Relaxed structures from a DFT study of interstitial H at the coincidence interface of RuAl(110) with Ti(0001)

They can include metastable forms and reference structures, such as a clean host or a free molecule. Learned potentials proposed many of the starting structures, and made any amorphous part.

A slab (Al60HRu60Ti72, net moment 21 μB), relaxed in r2SCAN with the first 38 atoms held:
193
Lattice="8.9482 4.2182 0 -2.9827 12.6547 0 0 0 32.91" pbc="T T F"
Ti -0.05 1.439 13.501
Ti 7.728 8.187 13.545
Ti 4.975 8.47 13.54
Ti 6.72 10.925 13.5
Ti 3.974 11.203 13.536
Ti 5.659 13.474 13.548
Ti 2.778 13.701 13.467
Ti -0.127 13.909 13.457
Ti 6.041 5.853 13.583
Ti 3.259 6.085 13.623
Ti 0.498 6.358 13.594
Ti 2.273 8.807 13.621
Ti -0.477 9.043 13.622
Ti 1.592 3.727 13.684
Ti 1.17 11.446 13.688
Ti -1.696 11.624 13.747
Ti 4.458 3.516 13.753
Ti 4.365 16.001 13.763
Ru 5.856 7.551 15.637
Ru 5.816 11.782 15.647
Ru -0.094 3.385 15.675
Ru -0.136 7.584 15.672
Ru 2.866 7.565 15.673
Ru 2.815 11.728 15.696
Ru 5.859 3.344 15.783
Ru 2.894 3.369 15.753
Ru -0.166 11.747 15.761
Ru 5.826 15.987 15.783
Al 1.38 1.241 15.922
Al 1.354 13.876 15.913
Al 4.407 5.44 16.011
Al 7.379 5.45 15.969
Al 1.424 5.458 16.01
Al -1.681 9.682 16.003
Al 1.304 9.677 16.021
Al 4.324 9.673 15.977
Al 7.343 9.678 15.965
Al 4.301 13.88 15.953
Ti 1.517 2.213 6.513
Ti 0.367 4.779 6.55
Ti 7.646 6.651 6.512
Ti 4.831 6.881 6.529
Ti 2.024 7.127 6.535
Ti -0.785 7.367 6.515
Ti 6.495 9.224 6.527
Ti 3.683 9.455 6.524
Ti 0.882 9.703 6.536
Ti -1.928 9.942 6.521
Ti 5.339 11.82 6.499
Ti 2.51 12.052 6.51
Ti -0.306 12.278 6.54
Ti 4.19 14.401 6.515
Ti 1.357 14.639 6.52
Ti 6 4.296 6.556
Ti 3.184 4.543 6.56
Ti 5.831 16.717 6.557
Ti 6.709 10.844 8.741
Ti 3.889 11.079 8.738
Ti 5.566 13.434 8.745
Ti 2.746 13.665 8.739
Ti 0.079 1.472 8.753
Ti 4.552 3.585 8.814
Ti 1.739 3.805 8.802
Ti 6.204 5.919 8.766
Ti 3.381 6.157 8.787
Ti 0.572 6.391 8.777
Ti 7.868 8.252 8.779
Ti 5.053 8.492 8.781
Ti 2.239 8.731 8.796
Ti -0.572 8.971 8.778
Ti 1.074 11.314 8.78
Ti -1.744 11.54 8.807
Ti -0.084 13.896 8.751
Ti 4.381 16 8.816
Ti 1.462 2.2 11.225
Ti 7.579 6.622 11.223
Ti 4.795 6.871 11.241
Ti -0.787 7.393 11.222
Ti 6.479 9.264 11.239
Ti 3.679 9.512 11.232
Ti 5.327 11.85 11.189
Ti 2.502 12.054 11.225
Ti 4.213 14.399 11.231
Ti 1.352 14.634 11.217
Ti 5.975 4.261 11.32
Ti 3.153 4.508 11.322
Ti 0.348 4.778 11.287
Ti 2.005 7.14 11.266
Ti 0.889 9.743 11.263
Ti -1.913 9.948 11.252
Ti -0.303 12.254 11.272
Ti 5.829 16.686 11.3
Al 4.356 7.562 17.949
Al 7.341 7.565 17.946
Ru -0.113 1.24 17.973
Al 1.373 3.344 17.966
Al 4.355 3.338 17.989
Ru -0.125 5.449 17.99
Ru 2.873 5.451 18.011
Ru 5.862 5.456 17.999
Al -1.633 7.555 17.953
Al 1.362 7.559 17.96
Ru -0.148 9.664 18.013
Ru 2.852 9.666 18.001
Ru 5.838 9.667 17.981
Al -1.627 11.777 17.992
Al 1.355 11.773 17.971
Al 4.332 11.771 17.95
Ru -0.127 13.886 17.956
Ru 2.84 13.876 17.965
Ru 5.813 13.877 17.991
Al 4.347 15.993 17.997
Al 1.37 1.232 20.095
Ru -0.125 3.341 20.079
Ru 2.857 3.34 20.086
Ru 5.838 3.339 20.091
Al 1.367 5.451 20.116
Al 4.358 5.451 20.117
Al 7.338 5.451 20.111
Ru -0.132 7.556 20.076
Ru 2.859 7.557 20.076
Ru 5.843 7.56 20.072
Al -1.633 9.664 20.114
Al 1.362 9.663 20.115
Al 4.348 9.665 20.11
Al 7.328 9.668 20.107
Ru -0.128 11.775 20.089
Ru 2.852 11.774 20.084
Ru 5.83 11.773 20.076
Al 1.359 13.885 20.094
Al 4.332 13.883 20.103
Ru 5.836 15.995 20.092
Ru -0.124 1.233 22.213
Al 1.366 3.342 22.187
Al 4.345 3.339 22.196
Ru -0.128 5.451 22.218
Ru 2.862 5.452 22.225
Ru 5.835 5.451 22.224
Al -1.624 7.56 22.184
Al 1.366 7.559 22.184
Al 4.35 7.561 22.188
Al 7.326 7.558 22.184
Ru -0.129 9.665 22.216
Ru 2.856 9.668 22.219
Ru 5.839 9.669 22.219
Al -1.618 11.775 22.192
Al 1.363 11.776 22.193
Al 4.346 11.776 22.191
Ru -0.129 13.885 22.212
Ru 2.851 13.884 22.212
Ru 5.832 13.885 22.213
Al 4.343 15.995 22.194
Al 1.361 1.233 24.319
Ru -0.129 3.344 24.28
Ru 2.854 3.34 24.295
Ru 5.838 3.34 24.296
Al 1.37 5.454 24.314
Al 7.325 5.454 24.312
Ru -0.129 7.561 24.284
Ru 2.856 7.563 24.295
Ru 5.838 7.563 24.297
Al -1.622 9.669 24.311
Al 1.362 9.67 24.316
Al 4.348 9.672 24.321
Al 7.33 9.671 24.323
Ru -0.13 11.778 24.294
Ru 2.853 11.778 24.295
Ru 5.839 11.779 24.294
Al 1.361 13.888 24.316
Al 4.345 13.886 24.313
Ru 5.838 15.996 24.289
Al 4.348 5.45 24.351
Ru -0.159 1.23 26.4
Al 1.352 3.32 26.372
Al 4.347 3.336 26.371
Ru -0.097 5.454 26.401
Al -1.606 7.554 26.38
Al 1.359 7.58 26.371
Al 4.345 7.587 26.364
Al 7.339 7.584 26.372
Ru -0.135 9.679 26.405
Ru 2.848 9.679 26.412
Ru 5.842 9.678 26.416
Al -1.629 11.79 26.383
Al 1.358 11.785 26.383
Al 4.348 11.778 26.382
Ru -0.129 13.888 26.409
Ru 2.856 13.884 26.408
Ru 5.844 13.882 26.405
Al 4.35 15.98 26.375
Ru 2.832 5.45 26.468
Ru 5.861 5.454 26.467
H 4.346 5.834 27.355

A slab (Al60HRu60Ti72, net moment 22.4 μB), relaxed in r2SCAN with the first 38 atoms held:
193
Lattice="8.9482 4.2182 0 -2.9827 12.6547 0 0 0 32.91" pbc="T T F"
Ti -0.05 1.439 13.501
Ti 7.728 8.187 13.545
Ti 4.975 8.47 13.54
Ti 6.72 10.925 13.5
Ti 3.974 11.203 13.536
Ti 5.659 13.474 13.548
Ti 2.778 13.701 13.467
Ti -0.127 13.909 13.457
Ti 6.041 5.853 13.583
Ti 3.259 6.085 13.623
Ti 0.498 6.358 13.594
Ti 2.273 8.807 13.621
Ti -0.477 9.043 13.622
Ti 1.592 3.727 13.684
Ti 1.17 11.446 13.688
Ti -1.696 11.624 13.747
Ti 4.458 3.516 13.753
Ti 4.365 16.001 13.763
Ru 5.856 7.551 15.637
Ru 5.816 11.782 15.647
Ru -0.094 3.385 15.675
Ru -0.136 7.584 15.672
Ru 2.866 7.565 15.673
Ru 2.815 11.728 15.696
Ru 5.859 3.344 15.783
Ru 2.894 3.369 15.753
Ru -0.166 11.747 15.761
Ru 5.826 15.987 15.783
Al 1.38 1.241 15.922
Al 1.354 13.876 15.913
Al 4.407 5.44 16.011
Al 7.379 5.45 15.969
Al 1.424 5.458 16.01
Al -1.681 9.682 16.003
Al 1.304 9.677 16.021
Al 4.324 9.673 15.977
Al 7.343 9.678 15.965
Al 4.301 13.88 15.953
Ti 1.518 2.22 6.514
Ti 7.646 6.659 6.512
Ti 4.831 6.888 6.529
Ti 2.025 7.134 6.536
Ti -0.784 7.374 6.516
Ti 6.495 9.231 6.528
Ti 3.683 9.463 6.525
Ti 0.882 9.709 6.537
Ti -1.928 9.949 6.523
Ti 5.339 11.827 6.499
Ti 2.511 12.06 6.511
Ti -0.306 12.286 6.541
Ti 4.19 14.408 6.516
Ti 1.357 14.646 6.522
Ti 6 4.303 6.557
Ti 3.185 4.549 6.562
Ti 0.368 4.786 6.551
Ti 5.831 16.724 6.558
Ti 6.71 10.851 8.742
Ti 3.89 11.085 8.738
Ti 5.566 13.44 8.745
Ti 2.746 13.671 8.74
Ti 0.079 1.478 8.753
Ti 4.553 3.592 8.816
Ti 1.74 3.812 8.803
Ti 6.205 5.926 8.765
Ti 3.382 6.163 8.787
Ti 0.573 6.398 8.778
Ti 7.869 8.259 8.78
Ti 5.054 8.499 8.781
Ti 2.24 8.737 8.796
Ti -0.571 8.978 8.778
Ti 1.075 11.32 8.781
Ti -1.744 11.547 8.807
Ti -0.084 13.902 8.751
Ti 4.381 16.007 8.817
Ti 1.462 2.202 11.226
Ti 7.579 6.625 11.224
Ti 4.795 6.873 11.242
Ti -0.787 7.395 11.222
Ti 6.479 9.267 11.24
Ti 3.679 9.514 11.231
Ti 5.327 11.852 11.19
Ti 2.502 12.056 11.225
Ti 4.213 14.401 11.231
Ti 1.352 14.636 11.218
Ti 5.975 4.264 11.32
Ti 3.152 4.51 11.323
Ti 0.348 4.781 11.287
Ti 2.006 7.143 11.266
Ti 0.889 9.745 11.263
Ti -1.913 9.95 11.252
Ti -0.303 12.256 11.272
Ti 5.828 16.688 11.301
Al 7.341 7.563 17.947
Ru -0.113 1.239 17.972
Al 1.372 3.343 17.967
Al 4.355 3.337 17.99
Ru -0.125 5.448 17.989
Ru 2.873 5.45 18.01
Ru 5.861 5.453 17.999
Al -1.632 7.554 17.954
Al 1.362 7.557 17.961
Al 4.356 7.56 17.952
Ru -0.148 9.662 18.013
Ru 2.852 9.664 18.002
Ru 5.838 9.665 17.982
Al -1.626 11.776 17.992
Al 1.355 11.771 17.971
Al 4.333 11.77 17.952
Ru -0.128 13.884 17.955
Ru 2.84 13.874 17.965
Ru 5.814 13.875 17.991
Al 4.348 15.992 17.998
Al 1.369 1.229 20.094
Ru -0.125 3.339 20.081
Ru 2.854 3.338 20.088
Ru 5.838 3.336 20.092
Al 4.358 5.449 20.113
Al 7.343 5.448 20.105
Al 1.363 5.45 20.109
Ru -0.132 7.555 20.079
Ru 2.859 7.556 20.079
Ru 5.844 7.558 20.076
Al -1.631 9.662 20.114
Al 1.363 9.662 20.119
Al 4.346 9.664 20.113
Al 7.327 9.667 20.105
Ru -0.128 11.772 20.09
Ru 2.851 11.773 20.084
Ru 5.831 11.771 20.078
Al 1.357 13.882 20.089
Al 4.336 13.88 20.099
Ru 5.839 15.992 20.092
Ru -0.124 1.231 22.214
Al 1.363 3.339 22.194
Al 4.341 3.341 22.195
Ru -0.131 5.448 22.213
Ru 5.843 5.449 22.211
Ru 2.856 5.45 22.212
Al -1.62 7.557 22.192
Al 1.363 7.556 22.19
Al 4.352 7.556 22.192
Al 7.327 7.557 22.193
Ru -0.128 9.664 22.22
Ru 2.856 9.662 22.229
Ru 5.838 9.667 22.22
Al -1.619 11.774 22.197
Al 1.362 11.773 22.195
Al 4.346 11.773 22.192
Ru -0.128 13.886 22.209
Ru 2.85 13.889 22.201
Ru 5.834 13.882 22.21
Al 4.349 15.994 22.195
Al 1.365 1.231 24.316
Ru -0.129 3.337 24.296
Ru 2.853 3.347 24.3
Ru 5.836 3.334 24.29
Al 4.356 5.45 24.301
Al 7.322 5.449 24.314
Al 1.358 5.45 24.301
Ru 2.857 7.549 24.305
Ru -0.124 7.562 24.3
Ru 5.838 7.563 24.304
Al -1.624 9.668 24.314
Al 1.369 9.674 24.326
Al 4.343 9.674 24.328
Al 7.336 9.669 24.317
Ru -0.13 11.775 24.298
Ru 2.855 11.797 24.297
Ru 5.839 11.775 24.297
Al 1.352 13.891 24.309
Al 4.353 13.89 24.304
Ru 5.835 15.997 24.297
Ru -0.143 1.216 26.408
Al 1.347 3.305 26.386
Al 4.366 3.31 26.381
Ru 2.856 5.395 26.39
Ru -0.101 5.453 26.409
Ru 5.817 5.456 26.409
Al -1.614 7.554 26.385
Al 1.375 7.567 26.396
Al 4.339 7.566 26.4
Al 7.335 7.553 26.391
Ru 2.856 9.63 26.441
Ru -0.15 9.667 26.409
Ru 5.867 9.664 26.411
Al 4.352 11.748 26.376
Al -1.629 11.772 26.384
Al 1.362 11.755 26.378
Ru -0.124 13.875 26.409
Ru 2.861 13.862 26.399
Ru 5.824 13.879 26.407
Al 4.331 15.99 26.38
H 2.858 8.444 27.616
